Relaxed structures from a DFT study of a regular In-O bond near the interface of amorphous HfO2 on amorphous In3GaZn2O8

They can include metastable forms and reference structures, such as a clean host or a free molecule. Learned potentials proposed many of the starting structures, and made any amorphous part.

A reaction's end (FGa10HHf40In30O160Zn20), relaxed in HSE06:
262
Lattice="11 0 0 0 11 0 0 0 26.6804" pbc="T T T"
O 4.336 5.782 0.328
In 1.712 9.243 0.266
O 5.04 0.033 0.529
O 3.471 8.288 0.718
Ga 0.826 4.078 0.752
O 10.503 5.396 0.918
In 9.636 1.826 0.955
Zn 5.058 1.89 1.105
O 0.402 7.787 1.12
O 7.027 5.312 1.425
Zn 6.898 7.397 1.419
O 7.425 9.674 1.468
O 8.851 7.359 1.569
In 9.604 9.403 1.792
In 1.895 0.946 1.929
O 0.595 2.593 1.911
O 0.691 10.218 1.894
O 1.934 5.069 1.965
In 4.846 9.523 1.954
In 3.652 6.532 2.104
Zn 7.21 0.423 2.285
O 3.551 2.16 2.429
Zn 5.928 4.139 2.436
In 8.891 5.276 2.351
Ga 0.726 6.462 2.402
O 9.228 0.418 2.482
O 6.437 2.294 2.511
O 9.167 3.216 2.771
O 5.372 7.632 2.755
O 3.104 10.414 2.917
Zn 3.017 3.824 3.27
O 2.109 7.365 3.266
O 4.598 5.044 3.44
O 5.761 10.715 3.537
O 10.485 5.981 3.656
In 1.516 9.259 3.687
Zn 4.202 0.851 3.838
O 10.24 9.11 3.883
Zn 7.758 2.447 3.968
In 10.993 3.357 4
O 7.886 5.639 4.237
O 0.646 1.288 4.305
In 9.923 0.128 4.527
In 5.75 6.591 4.654
In 9.215 7.399 4.661
O 1.837 4 4.753
O 7.991 0.693 4.942
O 7.259 8.11 4.865
In 6.611 9.95 5.309
O 3.46 1.327 5.496
O 9.793 3.687 5.639
O 7.059 3.108 5.681
O 3.809 6.91 5.665
O 1.823 9.308 5.734
Ga 8.084 4.667 5.849
In 1.514 1.113 6.243
In 2.578 5.271 6.213
O 6.301 5.527 6.343
O 4.718 9.715 6.31
O 10.629 0.034 6.533
O 9.892 7.911 6.538
Ga 3.327 8.474 6.501
Ga 4.248 0.414 6.903
Zn 5.5 3.611 6.862
In 7.609 1.44 6.956
Zn 0.292 9.169 6.966
O 7.409 10.38 7.188
O 5.545 1.591 7.409
O 8.802 5.313 7.449
O 3.806 4.238 7.474
O 1.01 5.502 7.494
In 10.557 3.969 7.663
O 2.721 0.289 7.89
O 0.839 2.253 7.908
Ga 9.15 7.043 7.936
O 9.068 2.31 8.073
Zn 6.359 6.095 8.149
O 2.798 8.091 8.228
In 10.311 0.583 8.587
O 7.542 7.579 8.717
O 6.321 4.111 8.793
O 0.459 9.745 8.851
Zn 1.464 6.692 9.003
In 7.021 9.693 9.07
Zn 2.147 1.953 9.31
O 10.4 7.022 9.293
Zn 5.39 1.351 9.427
In 4.301 4.502 9.497
In 2.6 9.766 9.492
O 4.984 10.413 9.561
O 7.263 1.27 9.722
In 8.006 3.376 9.739
O 9.031 10.064 9.721
O 10.018 4.238 9.785
O 5.25 6.502 9.779
O 3.964 2.478 9.971
O 2.65 5.619 10.281
Ga 10.485 8.804 10.252
O 10.406 1.215 10.541
O 2.186 0.432 10.634
O 1.342 8.021 10.702
Ga 9.781 5.911 10.78
In 6.999 7.087 10.944
In 3.764 7.193 11.111
O 6.66 9.116 11.118
In 8.504 0.598 11.243
O 1.665 2.964 11.242
O 7.982 5.284 11.154
O 9.137 7.673 11.322
O 3.562 9.17 11.527
Ga 5.169 10.124 11.522
In 10.593 3.051 11.583
O 8.477 2.725 11.763
O 4.504 4.402 11.802
Zn 0.717 0.352 11.923
In 3.393 1.648 11.905
H 5.035 3.614 11.97
O 10.793 9.657 12.061
O 5.364 0.893 12.213
In 2.067 4.738 12.176
O 10.858 5.25 12.152
O 5.469 6.922 12.547
In 1.345 8.297 12.769
Zn 8.009 4.225 12.901
O 8.019 10.698 13.001
O 2.725 6.543 13.098
In 9.124 8.818 13.083
O 10.805 1.581 13.179
Ga 5.023 5.343 13.35
O 2.338 0.616 13.437
F 3.239 2.996 13.546
O 5.205 9.885 13.675
O 6.325 4.138 13.779
O 10.711 7.52 13.835
O 1.083 4.037 13.965
Zn 5.928 8.137 14.031
Hf 6.386 0.418 14.219
O 7.771 7.79 14.165
Zn 3.374 10.269 14.35
O 9.119 4.619 14.442
Hf 10.892 5.619 14.386
Hf 1.319 2.116 14.565
O 2.22 8.684 14.666
Zn 9.866 0.815 14.784
O 4.322 5.35 15.045
O 5.246 1.895 15.13
O 8.116 0.494 15.375
Hf 3.138 7.016 15.439
O 0.468 10.914 15.448
Zn 8.251 6.69 15.607
O 10.581 2.502 15.654
O 4.905 8.014 15.692
Hf 5.811 3.876 15.773
O 1.453 5.951 15.816
O 2.471 2.317 16.224
O 5.927 10.755 16.202
O 9.982 5.944 16.281
O 3.148 10.671 16.285
O 7.493 2.819 16.38
Hf 9.289 3.834 16.44
O 6.889 5.46 16.407
Hf 1.359 9.746 16.691
Hf 4.345 1.182 16.859
O 7.64 7.928 17.099
Hf 5.824 8.936 17.239
Hf 7.778 0.909 17.307
O 4.644 3.387 17.336
O 2.526 7.802 17.323
O 10.809 8.282 17.405
O 0.142 4.135 17.62
Hf 0.637 6.398 17.66
O 9.454 10.682 17.683
Hf 2.01 3.293 17.891
O 9.267 2.09 18.205
O 8.63 4.649 18.211
O 5.945 1.275 18.327
Hf 7.078 6.011 18.366
Hf 9.046 8.801 18.361
O 5.31 7.393 18.459
O 4.498 9.909 18.542
O 1.287 10.681 18.488
O 7.223 10.023 18.554
O 3.36 1.88 18.679
O 2.182 5.158 18.719
O 0.898 2.142 19.128
Hf 10.485 0.572 19.226
O 5.968 4.802 19.342
Hf 10.046 3.686 19.438
Hf 3.616 8.15 19.401
Hf 5.228 2.993 19.45
O 10.685 5.88 19.522
O 8.351 7.185 19.515
O 1.505 7.721 19.773
O 10.019 9.495 20.01
Hf 2.493 0.683 20.101
Hf 5.9 10.71 20.052
O 6.814 2.435 20.518
Hf 1.533 5.778 20.642
O 4.507 1.046 20.734
O 9.822 1.946 20.69
O 8.704 4.505 20.732
O 3.627 6.564 20.663
O 2.714 9.721 20.752
O 5.074 9.045 20.924
O 0.632 0.197 21.007
O 0.472 3.997 21.046
O 4.293 3.691 21.159
Hf 9.304 6.342 21.152
Hf 0.707 9.08 21.202
O 7.321 10.652 21.409
O 2.292 1.933 21.726
O 0.109 6.983 21.895
Hf 7.478 3.488 21.998
Hf 0.306 2.151 22.078
O 8.046 7.611 22.109
Hf 4.392 5.496 22.235
O 6.409 5.212 22.395
O 2.258 5.636 22.541
Hf 3.902 9.147 22.606
Hf 4.146 2.156 22.66
Hf 8.213 9.524 22.673
O 1.964 8.567 22.831
O 10.228 9.404 22.806
O 4.201 0.045 23.127
O 8.856 5.362 23.082
O 6.189 2.363 23.264
O 8.893 2.616 23.272
O 4.793 7.377 23.278
O 4.037 4.054 23.643
O 0.596 0.683 23.724
O 0.42 3.251 23.818
Hf 7.266 6.587 23.806
Hf 1.348 6.87 23.824
O 7.283 8.647 24.271
O 8.619 10.913 24.256
O 3.207 1.834 24.568
Hf 9.718 4.216 24.551
Hf 7.537 1.703 24.672
Hf 10.516 10.253 24.694
O 6.138 0.197 24.943
O 10.934 5.914 24.911
O 3.751 9.211 24.852
O 5.759 5.811 25.006
O 2.811 6.313 25.048
O 0.59 8.511 25.244
Hf 4.128 0.127 25.268
Hf 1.167 1.909 25.259
O 8.034 3.51 25.477
O 8.418 6.252 25.485
Hf 3.845 4.346 25.608
Hf 4.491 7.4 25.59
Hf 7.3 9.899 26.076
O 10.847 0.58 26.195
O 10.59 3.129 26.209
O 9.302 9.156 26.219
O 2.158 3.52 26.28
Zn 6.76 4.688 26.305
O 5.264 3.199 26.408
Hf 10.028 7.115 26.364
O 2.375 0.296 26.505
O 7.951 0.971 26.63
O 6.041 8.314 26.559
